Relaxed structures: Fm-3m PbF2(110) on Pnma PbBi2S4(001)

2 cells of PbF2(110) on 1 of PbBi2S4(001), with [1-10] along [010]; the film is strained by −0.3% and −2.1% in the plane and +1.4% along its normal. The learned potential PET-MAD placed the film on the substrate, for up to three pairs of terminations. DFT then relaxed up to 6 Å on each side of the interface, with the rest of the substrate held and the rest of the film rigid, and the same atoms of each slab alone.

The interface (16 Bi, 36 F, 26 Pb and 32 S atoms), relaxed in r2SCAN+rVV10:
110
Lattice="4.0817 0 0 0 11.7526 0 0 0 60.48" pbc="T T F"
S 1.02 11.451 6.94
S 3.063 3.12 7.192
Pb 1.024 8.902 8.145
Bi 3.062 0.795 8.34
Bi 1.026 4.331 8.701
S 3.059 6.433 8.653
S 3.061 9.724 9.9
S 1.018 1.959 10.272
Bi 3.064 6.978 11.312
S 1.022 5.214 11.416
Bi 1.02 10.943 11.731
Pb 3.061 2.912 12.278
S 1.02 8.674 12.971
S 3.061 0.205 13.163
S 3.061 6.081 14.23
S 1.02 2.798 14.422
Pb 3.061 8.789 15.114
Bi 1.02 5.085 15.748
Bi 3.061 1.201 15.912
S 1.02 11.126 16
S 1.02 7.811 17.149
S 3.061 3.942 17.507
S 3.061 0.627 18.655
Bi 1.02 10.552 18.744
Bi 3.061 6.668 18.908
Pb 1.02 2.964 19.541
S 3.061 8.954 20.234
S 1.02 5.671 20.426
S 1.02 11.547 21.493
S 3.061 3.078 21.685
Pb 1.02 8.84 22.378
Bi 3.061 0.791 23.011
Bi 1.02 4.675 23.175
S 3.061 6.503 23.263
S 3.061 9.818 24.412
S 1.02 1.934 24.77
S 1.02 5.25 25.918
Bi 3.061 7.077 26.007
Bi 1.02 10.961 26.171
Pb 3.061 2.912 26.804
S 1.02 8.674 27.497
S 3.061 0.205 27.689
S 3.061 6.081 28.756
S 1.02 2.798 28.948
Pb 3.061 8.789 29.641
Bi 1.021 5.014 30.272
S 1.02 11.179 30.545
Bi 3.061 1.26 30.569
S 1.018 7.892 31.609
S 3.06 3.873 31.983
Bi 1.021 10.28 33.159
Bi 3.058 6.675 33.28
S 3.061 0.556 33.36
Pb 1.023 2.772 34.344
S 3.062 8.93 34.67
S 1.017 5.715 34.763
F 3.06 3.28 35.754
F 1.031 1.344 36.319
Pb 3.074 11.522 36.583
Pb 3.053 5.396 36.937
F 1.036 10.45 37.231
F 1.01 4.957 38.003
F 3.07 0.876 38.665
Pb 1.008 8.512 38.727
Pb 1.032 2.523 38.764
F 3.053 6.948 38.839
F 3.076 3.754 38.913
F 3.044 9.786 38.882
F 1.021 1.056 40.803
Pb 3.064 5.46 40.845
F 1.022 9.769 40.75
Pb 3.062 11.316 40.825
F 1.024 3.881 40.858
F 1.024 6.974 40.877
F 3.063 1.014 42.966
Pb 1.02 2.503 42.966
F 3.059 3.992 42.966
F 3.063 6.89 42.966
Pb 1.02 8.38 42.966
F 3.059 9.868 42.966
F 1.018 1.054 45.078
F 1.023 3.952 45.078
Pb 3.061 5.442 45.078
F 1.018 6.93 45.078
F 1.023 9.829 45.078
Pb 3.061 11.318 45.078
F 3.063 1.014 47.19
Pb 1.02 2.503 47.19
F 3.059 3.992 47.19
F 3.063 6.89 47.19
Pb 1.02 8.38 47.19
F 3.059 9.868 47.19
F 1.018 1.039 49.283
F 1.026 3.961 49.289
Pb 3.059 5.44 49.276
F 1.018 6.916 49.283
F 1.026 9.838 49.289
Pb 3.059 11.317 49.276
F 3.063 0.943 51.52
Pb 1.017 2.5 51.533
F 3.056 4.058 51.52
F 3.063 6.82 51.52
Pb 1.017 8.377 51.533
F 3.056 9.934 51.52
F 1.021 0.971 53.394
F 1.02 4.024 53.404
F 1.021 6.847 53.394
F 1.02 9.901 53.404
Pb 3.052 5.438 53.454
Pb 3.052 11.315 53.454

The strained slab of Fm-3m PbF2(110) alone (36 F and 18 Pb atoms), relaxed in r2SCAN+rVV10:
54
Lattice="4.0817 0 0 0 11.7526 0 0 0 30.24" pbc="T T F"
F 1.021 0.996 6.833
F 1.021 4.052 6.846
Pb 3.058 5.462 6.782
F 1.018 6.871 6.832
F 1.028 9.935 6.828
Pb 3.062 11.347 6.77
F 3.06 0.972 8.691
Pb 1.019 2.522 8.692
F 3.059 4.077 8.694
F 3.062 6.841 8.699
Pb 1.021 8.398 8.683
F 3.061 9.96 8.682
F 1.015 1.052 10.922
F 1.018 3.988 10.925
Pb 3.062 5.462 10.942
F 1.028 6.951 10.932
F 0.984 9.856 10.926
Pb 3.04 11.337 10.933
F 3.062 1.038 13.007
Pb 1.019 2.527 13.007
F 3.057 4.016 13.007
F 3.062 6.914 13.007
Pb 1.019 8.403 13.007
F 3.057 9.892 13.007
F 1.016 1.077 15.119
F 1.021 3.976 15.119
Pb 3.06 5.465 15.119
F 1.016 6.954 15.119
F 1.021 9.852 15.119
Pb 3.06 11.342 15.119
F 3.062 1.038 17.231
Pb 1.019 2.527 17.231
F 3.057 4.016 17.231
F 3.062 6.914 17.231
Pb 1.019 8.403 17.231
F 3.057 9.892 17.231
F 1.017 1.063 19.323
F 1.025 3.985 19.329
Pb 3.057 5.464 19.317
F 1.017 6.939 19.323
F 1.025 9.861 19.329
Pb 3.057 11.34 19.317
F 3.061 0.967 21.561
Pb 1.016 2.524 21.574
F 3.054 4.082 21.56
F 3.061 6.843 21.561
Pb 1.016 8.4 21.574
F 3.054 9.958 21.56
F 1.019 0.995 23.435
F 1.018 4.048 23.445
F 1.019 6.871 23.435
F 1.018 9.924 23.445
Pb 3.051 5.462 23.495
Pb 3.051 11.338 23.495
